Relaxed crystal structures

HfV2N3 (Immm), relaxed in r2SCAN:
{"group": "Immm", "cell": {"a": 3.045, "b": 9.061, "c": 4.406}, "sites": [["Hf", "2a", 0, 0, 0], ["V", "4g", 0, 0.3321, 0], ["N", "2c", 0.5, 0.5, 0], ["N", "4h", 0, 0.3292, 0.5]]}

HfV2N3 (Immm), no spin, relaxed in r2SCAN:
{"group": "Immm", "cell": {"a": 3.017, "b": 9.175, "c": 4.25}, "sites": [["Hf", "2a", 0, 0, 0], ["V", "4g", 0, 0.3195, 0], ["N", "2c", 0.5, 0.5, 0], ["N", "4h", 0, 0.3301, 0.5]]}

HfVN2 (I41/amd), relaxed in r2SCAN:
{"group": "I4_1/amd", "origin": 2, "cell": {"a": 4.404, "c": 8.796}, "sites": [["Hf", "4a", 0, 0.75, 0.125], ["V", "4b", 0, 0.25, 0.375], ["N", "8e", 0, 0.25, 0.1246]]}

Hf2V3N5 (C2/m), relaxed in r2SCAN:
{"group": "I2/m", "cell": {"a": 6.941, "b": 4.347, "c": 6.876, "beta": 90.04}, "sites": [["Hf", "4i", 0.4065, 0, 0.2054], ["V", "2a", 0, 0, 0], ["V", "4i", 0.7987, 0, 0.3874], ["N", "2b", 0, 0.5, 0], ["N", "4i", 0.898, 0, 0.695], ["N", "4i", 0.297, 0, 0.8996]]}

HfTi2N3 (Pnma), relaxed in r2SCAN:
{"group": "Pnma", "cell": {"a": 6.162, "b": 4.35, "c": 9.219}, "sites": [["Hf", "4c", 0.1299, 0.25, 0.0847], ["Ti", "4c", 0.1228, 0.25, 0.7456], ["Ti", "4c", 0.1203, 0.25, 0.4166], ["N", "4c", 0.3714, 0.25, 0.5847], ["N", "4c", 0.3785, 0.25, 0.914], ["N", "4c", 0.3757, 0.25, 0.251]]}
